Relaxed surfaces of CuAl5W2 (P-4m2)

Miller indices refer to the conventional cell with roughly a = 3.7 Å, c = 8.4 Å. A slab's termination, or an adsorbate's site, needn't be the most stable one. Unless it was free, the lattice is the bulk crystal's, which may come from another functional.

A (112) slab (25 Al, 5 Cu and 10 W atoms), relaxed in PBEsol:
40
Lattice="5.2207 0 0 0 9.9005 0 0 0 23.8105" pbc="T T F"
Al 3.881 1.064 7.229
Al 3.898 6.206 7.308
Al 0.039 3.638 7.415
Al 2.547 3.643 7.409
Al 0.079 8.53 7.472
W 1.273 1.142 7.597
W 1.294 6.051 7.581
Cu 2.593 8.535 7.559
W 3.916 4.613 9.628
Al 1.307 9.499 9.639
Al 2.594 2.193 9.657
Al 5.209 2.198 9.657
Cu 0.015 7.15 9.717
Al 2.651 7.111 9.671
W 3.917 9.663 9.706
Al 1.308 4.801 9.792
Al 3.921 8.104 11.829
Al 0.001 0.821 11.905
Al 2.621 0.821 11.905
W 1.315 3.24 11.865
Cu 2.615 5.771 11.905
Al 5.216 5.771 11.905
W 1.315 8.302 11.945
Al 3.921 3.438 11.982
Al 1.308 6.741 14.018
W 3.917 1.879 14.104
Cu 0.015 4.392 14.093
Al 2.651 4.431 14.14
Al 1.307 2.043 14.171
W 3.916 6.929 14.183
Al 2.594 9.35 14.154
Al 5.209 9.344 14.154
W 1.273 0.5 16.214
W 1.294 5.491 16.229
Al 0.079 3.012 16.339
Cu 2.593 3.007 16.251
Al 0.039 7.905 16.396
Al 2.547 7.899 16.401
Al 3.898 5.336 16.502
Al 3.881 0.578 16.582

A (101) slab (40 Al, 8 Cu and 16 W atoms), relaxed in PBEsol with the first 24 atoms held:
64
Lattice="7.3831 0 0 0 9.1865 0 0 0 28.2616" pbc="T T F"
Al 1.846 1.626 11.671
Al 5.537 1.626 11.671
Cu 0 6.22 11.671
Cu 3.692 6.22 11.671
W 0 3.487 12.488
W 3.692 3.487 12.488
W 1.846 8.211 12.545
W 5.537 8.211 12.545
Al 0 0.885 13.361
Al 3.692 0.885 13.361
Al 1.846 5.478 13.361
Al 5.537 5.478 13.361
Al 0 7.231 14.131
Al 3.692 7.231 14.131
Al 1.846 2.983 14.282
Al 5.537 2.983 14.282
Al 1.846 0.143 15.052
Al 5.537 0.143 15.052
Cu 0 4.736 15.052
Cu 3.692 4.736 15.052
W 0 2.003 15.868
W 3.692 2.003 15.868
W 1.846 6.727 15.925
W 5.537 6.727 15.925
Al 0 0.997 7.474
Al 1.87 6.158 7.627
Al 5.514 6.158 7.627
Al 1.802 3.16 8.204
Al 5.581 3.16 8.204
Cu 0 7.707 8.33
Cu 3.692 7.728 8.465
W 0 5.007 9.133
W 3.692 4.976 9.113
W 1.842 0.467 9.2
W 5.542 0.467 9.2
Al 3.692 2.342 9.842
Al 0 2.367 9.947
Al 1.845 6.958 10.068
Al 5.538 6.958 10.068
Al 0 8.774 10.772
Al 3.692 8.797 10.781
Al 1.851 4.421 10.872
Al 5.532 4.421 10.872
Al 1.834 4.01 16.753
Al 5.55 4.01 16.753
Al 0 8.581 16.785
Al 3.692 8.583 16.788
Al 3.692 5.798 17.531
Al 1.848 1.452 17.646
Al 5.535 1.452 17.646
Al 0 5.807 17.552
Cu 0 3.307 18.434
Cu 3.692 3.269 18.358
Al 1.845 7.891 18.577
Al 5.539 7.891 18.577
W 0 0.58 19.21
W 3.692 0.577 19.225
W 1.853 5.234 19.245
W 5.53 5.234 19.245
Al 1.801 2.536 20.023
Al 5.582 2.536 20.023
Al 0 6.994 20.156
Al 3.692 7.043 20.16
Al 3.692 4.27 20.798

A (001) slab (10 Al, 2 Cu and 4 W atoms), relaxed in PBEsol with the first 8 atoms held:
16
Lattice="3.6916 0 0 0 3.6916 0 0 0 29.6499" pbc="T T F"
Al 0 0 11.576
Al 1.846 1.846 11.576
W 1.846 0 13.608
Al 0 1.846 13.868
Cu 0 0 15.782
Al 1.846 1.846 15.782
Al 1.846 0 17.697
W 0 1.846 17.957
Al 1.846 1.846 7.3
Cu 0 0 7.481
Al 1.846 0 9.251
W 0 1.846 9.548
Al 0 0 20.009
Al 1.846 1.846 20.004
W 1.846 0 21.967
Al 0 1.846 22.388

A (213) slab (40 Al, 8 Cu and 16 W atoms), relaxed in PBEsol with the first 24 atoms held:
64
Lattice="8.2546 0 0 -1.6509 9.7619 0 0 0 25.8612" pbc="T T F"
W 4.127 6.062 10.986
W 4.953 1.058 11.059
Al 5.778 3.769 11.378
Al 4.953 8.65 11.378
Al 7.429 1.701 11.638
Al 6.604 6.257 11.829
Cu 0 4.188 12.089
Al -0.825 9.069 12.089
W 0.825 6.899 12.409
W 1.651 1.895 12.481
Al 2.476 4.607 12.801
Al 1.651 9.488 12.801
Al 4.127 2.538 13.061
Al 3.302 7.094 13.252
Al 5.778 0.145 13.512
Cu 4.953 5.026 13.512
W 5.778 7.737 13.831
W 6.604 2.733 13.904
Al 0 0.563 14.223
Al -0.825 5.444 14.223
Al 0.825 3.376 14.483
Al 0 7.932 14.675
Al 2.476 0.982 14.935
Cu 1.651 5.863 14.935
Al -0.749 8.988 7.489
Al -0.019 3.605 7.662
Al 0.722 6.475 7.822
Cu 1.62 1.669 7.985
W 2.411 4.316 8.285
W 1.666 9.162 8.323
Al 3.205 6.898 8.426
Al 4.017 2.083 8.5
Al 4.197 9.735 8.619
Al 4.982 4.592 8.763
Al 5.837 7.333 9.227
Cu 6.6 2.5 9.264
W -0.842 5.205 9.623
W -0.023 0.231 9.666
Al 0.852 2.953 10.034
Al 0.018 7.816 9.96
Al 2.478 0.794 10.284
Al 1.643 5.466 10.412
Al 2.503 8.225 10.641
Cu 3.311 3.35 10.695
W 3.283 3.564 15.349
W 2.458 8.554 15.306
Al 4.944 1.414 15.679
Al 4.089 6.239 15.652
Al 5.783 4.17 15.9
Al 4.954 8.848 16.016
Cu 6.573 6.689 16.312
Al 7.438 1.806 16.398
W 0.007 4.43 16.688
W -0.806 9.375 16.66
Al 1.581 2.266 17.127
Al 0.697 7.069 17.096
Al 2.411 5.024 17.605
Cu 3.354 7.548 17.716
Al 1.598 9.752 17.682
Al 4.207 2.742 17.873
W 5.803 0.472 17.979
W 4.979 5.33 17.993
Al 5.82 7.99 18.339
Al 6.669 3.198 18.429

A (213) slab (40 Al, 8 Cu and 16 W atoms), relaxed in PBEsol with the first 24 atoms held:
64
Lattice="8.2546 0 0 -1.6509 9.7619 0 0 0 25.9299" pbc="T T F"
W 1.651 1.895 10.867
Al 2.476 4.607 11.187
Al 1.651 9.488 11.187
Al 4.127 2.538 11.447
Al 3.302 7.094 11.638
Al 5.778 0.145 11.898
Cu 4.953 5.026 11.898
W 5.778 7.737 12.217
W 6.604 2.733 12.29
Al 0 0.563 12.609
Al -0.825 5.444 12.609
Al 0.825 3.376 12.869
Al 0 7.932 13.061
Al 2.476 0.982 13.321
Cu 1.651 5.863 13.321
W 2.476 8.575 13.64
W 3.302 3.571 13.713
Al 4.953 1.401 14.032
Al 4.127 6.282 14.032
Al 5.778 4.213 14.292
Al 4.953 8.769 14.483
Al 7.429 1.82 14.743
Cu 6.604 6.701 14.743
W -0.825 9.412 15.063
Al 4.947 4.359 7.503
Al 5.712 7.281 7.665
Cu 6.594 2.447 7.859
W -0.019 0.248 8.127
W 7.384 5.132 8.106
Al -0.076 7.733 8.245
Al 0.747 2.92 8.354
Al 2.543 0.743 8.462
Al 1.71 5.438 8.549
Al 2.544 8.22 8.996
Cu 3.297 3.316 9.081
W 4.12 6.043 9.426
W 4.95 1.094 9.476
Al 4.948 8.673 9.729
Al 5.833 3.796 9.878
Al 7.43 1.62 10.103
Al 6.605 6.31 10.217
Al -0.807 9.057 10.443
Cu 0.021 4.198 10.518
W 0.847 6.9 10.767
W -0.024 4.401 15.165
Al 1.648 2.249 15.486
Al 0.781 7.079 15.474
Al 2.472 5.022 15.706
Al 1.669 9.66 15.844
Cu 3.279 7.538 16.094
Al 4.144 2.632 16.208
W 5.814 0.45 16.485
W 4.968 5.257 16.51
Al 5.777 7.979 16.817
Al 6.542 3.087 16.948
Al -0.887 5.825 17.423
Al -0.019 0.824 17.484
Cu 0.046 8.387 17.515
Al 0.9 3.553 17.686
W 2.519 1.313 17.794
W 1.649 6.14 17.845
Al 2.451 8.817 18.205
Al 3.352 3.986 18.27
Al 4.064 6.692 18.46

A (113) slab (60 Al, 12 Cu and 24 W atoms), relaxed in PBEsol:
96
Lattice="5.2207 0 0 0 22.986 0 0 0 26.2036" pbc="T T F"
Al 2.615 0.229 7.463
Cu 5.193 0.349 7.545
Al 1.245 2.605 7.593
Al 3.931 14.06 7.753
W 3.845 2.522 8.008
W 1.323 14.078 8.063
Al 2.619 4.966 8.304
Al 5.13 4.973 8.298
Al 0.079 16.481 8.31
Al 2.57 16.47 8.314
Al 1.261 7.461 8.657
Al 3.926 18.972 8.657
W 3.879 7.258 8.931
W 1.317 18.772 8.93
Al 0.1 21.205 9.136
Cu 2.653 21.197 9.238
Al 2.691 9.649 9.276
Cu 5.176 9.671 9.36
Al 1.219 11.921 9.438
Al 3.917 0.576 9.719
W 1.313 0.711 9.792
W 3.84 12.198 9.763
Al 2.593 3.118 10.243
Al 5.202 3.115 10.226
Al 0.014 14.599 10.236
Al 2.599 14.605 10.245
W 1.303 5.483 10.662
W 3.946 16.966 10.665
Al 3.917 5.612 10.861
Al 1.336 17.118 10.858
Al 2.685 19.405 11.148
Al 0.027 7.913 11.172
Cu 2.616 7.938 11.241
Cu 0.03 19.43 11.213
Al 1.317 21.701 11.496
Al 3.902 10.284 11.575
W 1.292 10.407 11.678
W 3.929 21.894 11.694
Al 2.581 12.783 12.117
Al 5.194 12.782 12.118
Al 0.02 1.309 12.151
Al 2.623 1.309 12.157
W 3.938 3.676 12.606
W 1.309 15.162 12.59
Al 1.321 3.87 12.74
Al 3.915 15.348 12.739
Cu 0.011 6.157 13.102
Al 2.613 6.164 13.11
Al 0.002 17.644 13.094
Cu 2.621 17.651 13.101
Al 1.305 8.46 13.465
Al 3.932 19.938 13.463
W 3.919 8.646 13.613
W 1.328 20.132 13.598
Al 0.012 22.499 14.046
Al 2.583 11.026 14.085
Al 5.192 11.025 14.087
Al 2.63 22.498 14.053
W 1.318 1.914 14.509
W 3.902 13.4 14.525
Al 1.292 13.524 14.628
Al 3.928 2.106 14.707
Cu 2.641 4.378 14.991
Cu 0.006 15.869 14.963
Al 2.638 15.895 15.032
Al 0.075 4.403 15.056
Al 3.946 6.69 15.345
Al 1.306 18.195 15.342
W 1.335 6.842 15.539
W 3.913 18.324 15.542
Al 2.624 9.208 15.968
Al 5.209 9.203 15.958
Al 2.592 20.693 15.978
Al 5.203 20.689 15.961
W 3.923 0.111 16.411
W 1.229 11.609 16.44
Al 1.307 0.245 16.484
Al 3.83 11.886 16.766
Cu 2.566 14.137 16.844
Al 0.081 14.158 16.928
Cu 0.043 2.61 16.965
Al 2.711 2.603 17.068
W 3.927 5.036 17.274
W 1.269 16.549 17.273
Al 1.316 4.835 17.546
Al 3.871 16.347 17.547
Al 2.689 7.327 17.893
Al 5.18 7.337 17.89
Al 0.009 18.841 17.899
Al 2.52 18.834 17.905
W 3.933 9.729 18.141
W 1.235 21.285 18.196
Al 1.321 9.747 18.451
Al 3.855 21.202 18.61
Cu 2.582 0.472 18.659
Al 0.005 0.592 18.74

A (111) slab (50 Al, 10 Cu and 20 W atoms), relaxed in PBEsol:
80
Lattice="5.2207 0 0 0 17.6158 0 0 0 27.2053" pbc="T T F"
Al 2.567 3.899 7.471
Al 5.177 3.899 7.48
Al 3.856 1.419 7.837
Al 1.289 10.238 7.817
W 3.902 10.295 8.126
W 1.251 1.686 8.173
Al 2.73 7.99 8.645
Al 0.088 16.847 8.646
Cu 5.207 8.002 8.717
Cu 2.589 16.898 8.724
Al 3.891 14.615 9.048
Al 1.268 5.823 9.093
W 3.882 5.51 9.202
W 1.284 14.501 9.336
Al 2.595 12.109 9.599
Al 5.207 12.124 9.586
Al 2.581 3.194 9.943
Al 5.201 3.199 9.945
Al 1.304 0.69 10.537
Al 3.905 9.529 10.493
W 1.296 9.668 10.492
W 3.915 0.872 10.567
Al 0.017 7.22 11.102
Cu 2.616 7.231 11.115
Al 2.667 16.034 11.122
Cu 0.036 16.091 11.168
W 1.303 4.809 11.728
W 3.945 13.637 11.666
Al 3.911 5.013 11.774
Al 1.333 13.816 11.754
Al 0.016 11.305 12.232
Al 2.615 11.304 12.233
Al 0.003 2.449 12.439
Al 2.619 2.452 12.435
Al 1.307 8.709 12.906
W 3.919 8.94 12.995
Al 3.933 17.507 12.989
W 1.327 0.14 13.071
Al 2.621 6.487 13.603
Cu 5.206 6.487 13.603
Al 0.043 15.295 13.603
Cu 2.64 15.295 13.603
W 1.327 12.835 14.134
W 3.919 4.034 14.211
Al 3.933 13.082 14.216
Al 1.307 4.266 14.299
Al 0.003 10.525 14.767
Al 2.619 10.522 14.77
Al 0.016 1.669 14.974
Al 2.615 1.67 14.973
Al 3.911 7.961 15.431
W 1.303 8.165 15.477
Al 1.333 16.774 15.451
W 3.945 16.953 15.54
Cu 0.036 14.499 16.037
Cu 2.616 5.743 16.091
Al 0.017 5.754 16.103
Al 2.667 14.556 16.084
W 3.915 12.103 16.638
W 1.296 3.306 16.713
Al 3.905 3.445 16.713
Al 1.304 12.284 16.668
Al 2.581 9.78 17.262
Al 5.201 9.775 17.26
Al 2.595 0.865 17.607
Al 5.207 0.85 17.619
W 1.284 16.088 17.87
W 3.882 7.464 18.003
Al 1.268 7.151 18.112
Al 3.891 15.975 18.158
Cu 5.207 4.972 18.489
Cu 2.589 13.692 18.482
Al 2.73 4.984 18.56
Al 0.088 13.743 18.56
W 1.251 11.288 19.032
W 3.902 2.679 19.08
Al 1.289 2.736 19.389
Al 3.856 11.555 19.368
Al 2.567 9.076 19.734
Al 5.177 9.076 19.726
